Relaxed structures from a DFT study of Ta((CH3)3CN)(N(CH3)2)2 adsorbed on Al-terminated Al3Ta(110)

They can include metastable forms and reference structures, such as a clean host or a free molecule. Learned potentials proposed many of the starting structures, and made any amorphous part.

A slab (Al88C8H21N3Ta25), relaxed in rev-vdW-DF2 with the first 64 atoms held:
145
Lattice="13.8361 0 0 -3.2695 13.4442 0 0 0 27.5" pbc="T T F"
Al 2.39 0.84 6
Al 9.308 0.84 6
Al 0.252 2.521 6
Al 7.17 2.521 6
Al 5.032 4.201 6
Al 11.95 4.201 6
Al 2.893 5.882 6
Al 9.811 5.882 6
Al 0.755 7.562 6
Al 7.673 7.562 6
Al -1.383 9.243 6
Al 5.535 9.243 6
Al 3.397 10.923 6
Al 10.315 10.923 6
Al 1.259 12.604 6
Al 8.177 12.604 6
Al 0 0 7.36
Ta 6.918 0 7.36
Al 4.78 1.681 7.36
Ta 11.698 1.681 7.36
Ta 2.642 3.361 7.36
Al 9.56 3.361 7.36
Al 0.503 5.042 7.36
Ta 7.421 5.042 7.36
Ta -1.635 6.722 7.36
Al 5.283 6.722 7.36
Ta 3.145 8.403 7.36
Al 10.063 8.403 7.36
Al 1.007 10.083 7.36
Ta 7.925 10.083 7.36
Ta -1.131 11.764 7.36
Al 5.787 11.764 7.36
Al 2.39 0.84 8.72
Al 9.308 0.84 8.72
Al 0.252 2.521 8.72
Al 7.17 2.521 8.72
Al 5.032 4.201 8.72
Al 11.95 4.201 8.72
Al 2.893 5.882 8.72
Al 9.811 5.882 8.72
Al 0.755 7.562 8.72
Al 7.673 7.562 8.72
Al -1.383 9.243 8.72
Al 5.535 9.243 8.72
Al 3.397 10.923 8.72
Al 10.315 10.923 8.72
Al 1.259 12.604 8.72
Al 8.177 12.604 8.72
Ta 0 0 10.079
Al 6.918 0 10.079
Ta 4.78 1.681 10.079
Al 11.698 1.681 10.079
Al 2.642 3.361 10.079
Ta 9.56 3.361 10.079
Ta 0.503 5.042 10.079
Al 7.421 5.042 10.079
Al -1.635 6.722 10.079
Ta 5.283 6.722 10.079
Al 3.145 8.403 10.079
Ta 10.063 8.403 10.079
Ta 1.007 10.083 10.079
Al 7.925 10.083 10.079
Al -1.131 11.764 10.079
Ta 5.787 11.764 10.079
Al 2.388 0.84 11.416
Al 9.308 0.841 11.415
Al 0.253 2.516 11.401
Al 7.175 2.526 11.415
Al 5.031 4.203 11.415
Al 11.952 4.203 11.419
Al 2.891 5.879 11.405
Al 9.815 5.884 11.445
Al 0.75 7.563 11.38
Al 7.674 7.559 11.387
Al 5.534 9.242 11.411
Al 3.395 10.926 11.416
Al 10.318 10.922 11.389
Al 1.256 12.6 11.413
Al 8.177 12.605 11.411
Al -1.384 9.243 11.456
Ta 6.916 0.008 12.789
Ta 11.699 1.676 12.773
Ta 2.646 3.353 12.785
Ta 7.429 5.061 12.8
Ta -1.61 6.733 12.826
Ta 3.141 8.403 12.791
Ta 7.918 10.083 12.783
Ta -1.151 11.753 12.793
Al 13.828 0.001 12.996
Al 4.779 1.68 13.008
Al 9.573 3.377 13.02
Al 0.511 5.006 12.955
Al 5.269 6.72 12.992
Al 10.067 8.406 12.999
Al 0.986 10.073 13.012
Al 5.78 11.766 13.003
Al 0.258 2.499 14.035
Al 2.914 5.86 14.037
Al 0.8 7.534 13.971
Al 7.621 7.579 13.987
Al 10.276 10.958 13.996
Al 2.386 0.822 14.055
Al 9.31 0.845 14.054
Al 7.175 2.527 14.057
Al 5.046 4.203 14.055
Al 11.953 4.173 14.051
Al 5.517 9.254 14.054
Al 3.387 10.932 14.057
Al 1.255 12.603 14.051
Al 8.161 12.615 14.051
Al 9.777 5.87 14.218
Al -1.393 9.312 14.261
Ta 12.148 6.83 15.657
N -1.46 8.69 16.119
N 10.126 6.255 16.206
H 9.457 8.283 16.209
H 0.116 10.9 16.331
H -2.331 11.31 16.458
H 10.364 4.169 16.572
H 0.445 3.908 16.793
N -0.341 5.885 16.814
H 8.238 7.086 16.75
C 9.313 7.354 16.776
H 12.507 4.003 16.924
H 1.777 5.915 16.87
C 9.882 5.046 17.027
H 1.008 7.514 17.006
H 8.796 4.848 17.082
C -0.393 4.484 17.233
H 0.884 9.572 17.234
C 0.049 10.287 17.244
C 0.912 6.462 17.297
C -1.31 9.571 17.308
H 10.416 10.165 17.3
C -2.424 10.632 17.321
H 9.589 7.535 17.831
H 10.267 5.181 18.053
H 0.174 10.951 18.114
H -2.349 11.243 18.235
H -0.306 4.418 18.335
H 0.982 6.383 18.399
C -1.409 8.748 18.602
H -0.622 7.987 18.658
H 11.452 8.243 18.668
H -1.311 9.408 19.477

A slab (Al88C8H21N3Ta25), relaxed in rev-vdW-DF2 with the first 64 atoms held:
145
Lattice="13.8361 0 0 -3.2695 13.4442 0 0 0 27.5" pbc="T T F"
Al 2.39 0.84 6
Al 9.308 0.84 6
Al 0.252 2.521 6
Al 7.17 2.521 6
Al 5.032 4.201 6
Al 11.95 4.201 6
Al 2.893 5.882 6
Al 9.811 5.882 6
Al 0.755 7.562 6
Al 7.673 7.562 6
Al -1.383 9.243 6
Al 5.535 9.243 6
Al 3.397 10.923 6
Al 10.315 10.923 6
Al 1.259 12.604 6
Al 8.177 12.604 6
Al 0 0 7.36
Ta 6.918 0 7.36
Al 4.78 1.681 7.36
Ta 11.698 1.681 7.36
Ta 2.642 3.361 7.36
Al 9.56 3.361 7.36
Al 0.503 5.042 7.36
Ta 7.421 5.042 7.36
Ta -1.635 6.722 7.36
Al 5.283 6.722 7.36
Ta 3.145 8.403 7.36
Al 10.063 8.403 7.36
Al 1.007 10.083 7.36
Ta 7.925 10.083 7.36
Ta -1.131 11.764 7.36
Al 5.787 11.764 7.36
Al 2.39 0.84 8.72
Al 9.308 0.84 8.72
Al 0.252 2.521 8.72
Al 7.17 2.521 8.72
Al 5.032 4.201 8.72
Al 11.95 4.201 8.72
Al 2.893 5.882 8.72
Al 9.811 5.882 8.72
Al 0.755 7.562 8.72
Al 7.673 7.562 8.72
Al -1.383 9.243 8.72
Al 5.535 9.243 8.72
Al 3.397 10.923 8.72
Al 10.315 10.923 8.72
Al 1.259 12.604 8.72
Al 8.177 12.604 8.72
Ta 0 0 10.079
Al 6.918 0 10.079
Ta 4.78 1.681 10.079
Al 11.698 1.681 10.079
Al 2.642 3.361 10.079
Ta 9.56 3.361 10.079
Ta 0.503 5.042 10.079
Al 7.421 5.042 10.079
Al -1.635 6.722 10.079
Ta 5.283 6.722 10.079
Al 3.145 8.403 10.079
Ta 10.063 8.403 10.079
Ta 1.007 10.083 10.079
Al 7.925 10.083 10.079
Al -1.131 11.764 10.079
Ta 5.787 11.764 10.079
Al 2.391 0.841 11.415
Al 9.311 0.838 11.417
Al 0.254 2.527 11.41
Al 7.171 2.517 11.41
Al 5.03 4.2 11.388
Al 11.953 4.2 11.417
Al 9.817 5.882 11.411
Al 0.763 7.569 11.432
Al 7.675 7.561 11.387
Al -1.386 9.242 11.398
Al 5.534 9.237 11.44
Al 3.393 10.916 11.394
Al 10.314 10.921 11.412
Al 1.256 12.604 11.399
Al 8.174 12.6 11.415
Al 2.898 5.885 11.457
Ta 11.705 1.674 12.787
Ta 2.664 3.371 12.79
Ta 7.435 5.032 12.782
Ta -1.631 6.723 12.782
Ta 7.923 10.062 12.795
Ta -1.14 11.767 12.779
Ta 3.649 13.436 12.789
Ta 3.137 8.406 12.872
Al 0.973 10.095 12.923
Al 0 -0.001 13.007
Al 4.787 1.673 12.993
Al 9.571 3.354 13.006
Al 0.535 5.072 13.018
Al 5.292 6.71 12.995
Al 10.077 8.4 12.984
Al 5.78 11.736 13.027
Al 0.259 2.524 14.042
Al 5.075 4.157 13.995
Al 7.733 7.537 13.987
Al -1.407 9.253 14.033
Al 3.362 10.952 14.002
Al 1.235 12.621 14.028
Al 9.318 0.831 14.056
Al 2.39 0.859 14.053
Al 7.189 2.504 14.052
Al 11.964 4.197 14.056
Al 9.838 5.864 14.052
Al 0.706 7.59 14.093
Al 10.301 10.919 14.051
Al 8.175 12.595 14.057
Al 2.921 5.816 14.245
Al 5.593 9.214 14.184
Ta 3.218 8.264 15.703
H 0.614 10.22 15.751
H 1.231 4.372 16.146
N 3.076 6.392 16.117
N 5.252 8.935 16.182
H 5.969 6.932 16.326
H 3.65 3.691 16.412
H 4.842 11.011 16.482
H 6.56 10.55 16.649
C 6.099 7.904 16.821
H 7.167 8.193 16.768
C 1.001 10.282 16.776
N 2.209 9.491 16.928
C 5.521 10.229 16.854
H 0.59 5.778 17.039
H 1.19 11.348 17.012
C 1.317 4.952 17.079
C 3.744 4.33 17.303
C 2.744 5.498 17.251
H 4.778 4.705 17.362
H 0.211 9.923 17.465
H 1.056 4.289 17.919
H 5.835 7.793 17.89
H 5.399 10.141 17.946
H 3.551 3.704 18.188
C 2.701 9.627 18.3
H 3.588 9.004 18.477
H 2.967 10.679 18.512
C 2.814 6.268 18.574
H 2.069 7.075 18.586
H 3.816 6.697 18.726
H 1.926 9.322 19.028
H 2.602 5.595 19.419

A slab (Al88C8H21N3Ta25), relaxed in rev-vdW-DF2 with the first 64 atoms held:
145
Lattice="13.8361 0 0 -3.2695 13.4442 0 0 0 27.5" pbc="T T F"
Al 2.39 0.84 6
Al 9.308 0.84 6
Al 0.252 2.521 6
Al 7.17 2.521 6
Al 5.032 4.201 6
Al 11.95 4.201 6
Al 2.893 5.882 6
Al 9.811 5.882 6
Al 0.755 7.562 6
Al 7.673 7.562 6
Al -1.383 9.243 6
Al 5.535 9.243 6
Al 3.397 10.923 6
Al 10.315 10.923 6
Al 1.259 12.604 6
Al 8.177 12.604 6
Al 0 0 7.36
Ta 6.918 0 7.36
Al 4.78 1.681 7.36
Ta 11.698 1.681 7.36
Ta 2.642 3.361 7.36
Al 9.56 3.361 7.36
Al 0.503 5.042 7.36
Ta 7.421 5.042 7.36
Ta -1.635 6.722 7.36
Al 5.283 6.722 7.36
Ta 3.145 8.403 7.36
Al 10.063 8.403 7.36
Al 1.007 10.083 7.36
Ta 7.925 10.083 7.36
Ta -1.131 11.764 7.36
Al 5.787 11.764 7.36
Al 2.39 0.84 8.72
Al 9.308 0.84 8.72
Al 0.252 2.521 8.72
Al 7.17 2.521 8.72
Al 5.032 4.201 8.72
Al 11.95 4.201 8.72
Al 2.893 5.882 8.72
Al 9.811 5.882 8.72
Al 0.755 7.562 8.72
Al 7.673 7.562 8.72
Al -1.383 9.243 8.72
Al 5.535 9.243 8.72
Al 3.397 10.923 8.72
Al 10.315 10.923 8.72
Al 1.259 12.604 8.72
Al 8.177 12.604 8.72
Ta 0 0 10.079
Al 6.918 0 10.079
Ta 4.78 1.681 10.079
Al 11.698 1.681 10.079
Al 2.642 3.361 10.079
Ta 9.56 3.361 10.079
Ta 0.503 5.042 10.079
Al 7.421 5.042 10.079
Al -1.635 6.722 10.079
Ta 5.283 6.722 10.079
Al 3.145 8.403 10.079
Ta 10.063 8.403 10.079
Ta 1.007 10.083 10.079
Al 7.925 10.083 10.079
Al -1.131 11.764 10.079
Ta 5.787 11.764 10.079
Al 9.303 0.837 11.413
Al 0.252 2.522 11.37
Al 7.161 2.515 11.418
Al 5.029 4.191 11.415
Al 11.949 4.206 11.411
Al 2.891 5.881 11.411
Al 9.812 5.884 11.415
Al 0.755 7.559 11.402
Al 7.68 7.567 11.414
Al 5.536 9.244 11.412
Al -1.375 9.254 11.446
Al 3.395 10.923 11.385
Al 10.318 10.93 11.449
Al 1.253 12.604 11.425
Al 8.176 12.601 11.384
Al 2.382 0.842 11.452
Ta 11.683 1.683 12.778
Ta 2.618 3.354 12.786
Ta 7.418 5.042 12.791
Ta -1.632 6.726 12.771
Ta 3.155 8.389 12.772
Ta 7.939 10.099 12.801
Ta -1.126 11.81 12.846
Ta 3.635 13.421 12.799
Al 1.017 10.063 12.919
Al 13.807 0.006 12.973
Al 9.547 3.359 13.009
Al 0.497 5.061 12.992
Al 5.285 6.715 13.006
Al 10.1 8.433 13.036
Al 5.784 11.761 12.979
Al 4.74 1.623 13.058
Al 0.18 2.584 13.962
Al 5.024 4.193 14.049
Al 11.923 4.226 14.045
Al 2.892 5.866 14.049
Al 9.814 5.889 14.049
Al 0.766 7.549 14.04
Al 5.564 9.23 14.05
Al 3.452 10.877 13.989
Al 8.125 12.616 13.984
Al 9.278 0.842 14.054
Al 7.154 2.515 14.055
Al 7.686 7.565 14.052
Al -1.343 9.236 14.127
Al 1.31 12.484 14.146
Al 2.328 0.984 14.242
Al 10.302 10.899 14.231
Ta -1.181 12.042 15.584
H 0.924 9.8 15.944
N 1.96 0.452 16.096
N 0.902 11.929 16.125
N 10.677 11.266 16.208
H 9.658 13.131 16.198
H 0.462 2.845 16.398
H 2.94 2.971 16.374
H 2.454 10.516 16.541
H 4.649 0.496 16.594
C 1.349 10.593 16.574
H 11.363 9.298 16.674
H 8.674 11.742 16.762
C 9.683 12.198 16.778
H 2.704 12.777 16.851
C 1.613 12.93 16.946
H 13.429 1.429 17.054
H 9.642 9.605 17.06
C 10.655 10.049 17.054
C 0.448 2.097 17.21
C 1.79 1.345 17.276
C 2.891 2.42 17.326
H 3.882 1.997 17.537
H 1.035 10.421 17.621
H 9.919 12.443 17.828
H 1.347 12.842 18.013
H 0.287 2.656 18.146
H 2.663 3.143 18.125
H 10.927 10.296 18.097
C 1.829 0.511 18.568
H -2.256 13.219 18.591
H -0.488 13.417 18.659
H 1.721 1.162 19.45

A slab (Al88C8H21N3Ta25), relaxed in rev-vdW-DF2 with the first 64 atoms held:
145
Lattice="13.8361 0 0 -3.2695 13.4442 0 0 0 27.5" pbc="T T F"
Al 2.39 0.84 6
Al 9.308 0.84 6
Al 0.252 2.521 6
Al 7.17 2.521 6
Al 5.032 4.201 6
Al 11.95 4.201 6
Al 2.893 5.882 6
Al 9.811 5.882 6
Al 0.755 7.562 6
Al 7.673 7.562 6
Al -1.383 9.243 6
Al 5.535 9.243 6
Al 3.397 10.923 6
Al 10.315 10.923 6
Al 1.259 12.604 6
Al 8.177 12.604 6
Al 0 0 7.36
Ta 6.918 0 7.36
Al 4.78 1.681 7.36
Ta 11.698 1.681 7.36
Ta 2.642 3.361 7.36
Al 9.56 3.361 7.36
Al 0.503 5.042 7.36
Ta 7.421 5.042 7.36
Ta -1.635 6.722 7.36
Al 5.283 6.722 7.36
Ta 3.145 8.403 7.36
Al 10.063 8.403 7.36
Al 1.007 10.083 7.36
Ta 7.925 10.083 7.36
Ta -1.131 11.764 7.36
Al 5.787 11.764 7.36
Al 2.39 0.84 8.72
Al 9.308 0.84 8.72
Al 0.252 2.521 8.72
Al 7.17 2.521 8.72
Al 5.032 4.201 8.72
Al 11.95 4.201 8.72
Al 2.893 5.882 8.72
Al 9.811 5.882 8.72
Al 0.755 7.562 8.72
Al 7.673 7.562 8.72
Al -1.383 9.243 8.72
Al 5.535 9.243 8.72
Al 3.397 10.923 8.72
Al 10.315 10.923 8.72
Al 1.259 12.604 8.72
Al 8.177 12.604 8.72
Ta 0 0 10.079
Al 6.918 0 10.079
Ta 4.78 1.681 10.079
Al 11.698 1.681 10.079
Al 2.642 3.361 10.079
Ta 9.56 3.361 10.079
Ta 0.503 5.042 10.079
Al 7.421 5.042 10.079
Al -1.635 6.722 10.079
Ta 5.283 6.722 10.079
Al 3.145 8.403 10.079
Ta 10.063 8.403 10.079
Ta 1.007 10.083 10.079
Al 7.925 10.083 10.079
Al -1.131 11.764 10.079
Ta 5.787 11.764 10.079
Al 2.385 0.841 11.376
Al 7.168 2.517 11.389
Al 5.027 4.197 11.415
Al 11.946 4.2 11.434
Al 2.884 5.874 11.419
Al 9.811 5.883 11.374
Al 0.753 7.552 11.416
Al 7.674 7.567 11.412
Al -1.385 9.243 11.411
Al 5.537 9.246 11.415
Al 3.404 10.927 11.414
Al 10.313 10.925 11.403
Al 1.259 12.605 11.413
Al 8.181 12.617 11.449
Al 9.308 0.846 11.453
Al 0.25 2.519 11.454
Ta 6.927 0.011 12.8
Ta 11.702 1.726 12.801
Ta 2.624 3.332 12.808
Ta 7.407 5.046 12.779
Ta 12.183 6.714 12.789
Ta 3.141 8.4 12.794
Ta 7.93 10.093 12.777
Ta -1.126 11.753 12.772
Al -3.264 13.437 12.913
Al 4.781 1.678 12.983
Al 9.528 3.357 12.992
Al 5.272 6.72 13.012
Al 10.062 8.429 12.984
Al 1.006 10.075 13.006
Al 5.828 11.802 13.038
Al 0.462 4.978 13.059
Al 2.451 0.79 13.977
Al 7.117 2.533 13.994
Al 9.757 5.949 13.962
Al 7.652 7.589 14.046
Al 5.542 9.253 14.049
Al 3.407 10.923 14.049
Al 10.323 10.922 14.044
Al 1.288 12.59 14.05
Al 5 4.201 14.056
Al 2.88 5.871 14.058
Al 0.744 7.55 14.051
Al -1.386 9.23 14.051
Al 9.266 0.809 14.248
Al 11.896 4.299 14.189
Al 8.224 12.62 14.151
Al 0.311 2.383 14.25
Ta 11.708 1.81 15.51
N -0.293 1.645 16.002
N 9.68 1.111 16.223
N 11.617 3.999 16.165
H 9.527 4.423 16.2
H 8.479 2.877 16.294
H -1.622 13.133 16.257
H -0.109 4.201 16.429
H 7.168 12.594 16.621
H 2.317 2.16 16.676
C 10.44 4.65 16.762
H -1.059 5.666 16.799
H 10.569 5.75 16.765
H 10.64 12.555 16.839
C 8.687 1.98 16.891
C -1.045 4.562 16.872
H 7.732 1.438 17.019
H 5.439 12.829 17.026
C 6.436 13.307 17.026
C -2.355 13.227 17.073
C 0.417 1.228 17.229
C 1.615 2.143 17.524
H 1.298 3.177 17.721
H 10.298 4.329 17.811
H 9.038 2.296 17.89
H 12.778 4.293 17.943
H -1.872 12.886 18.003
H 9.975 0.084 18.075
H 12.429 0.566 18.223
C 13.267 1.259 18.413
H 2.155 1.778 18.411
H 12.863 2.269 18.569
H -0.078 0.938 19.344
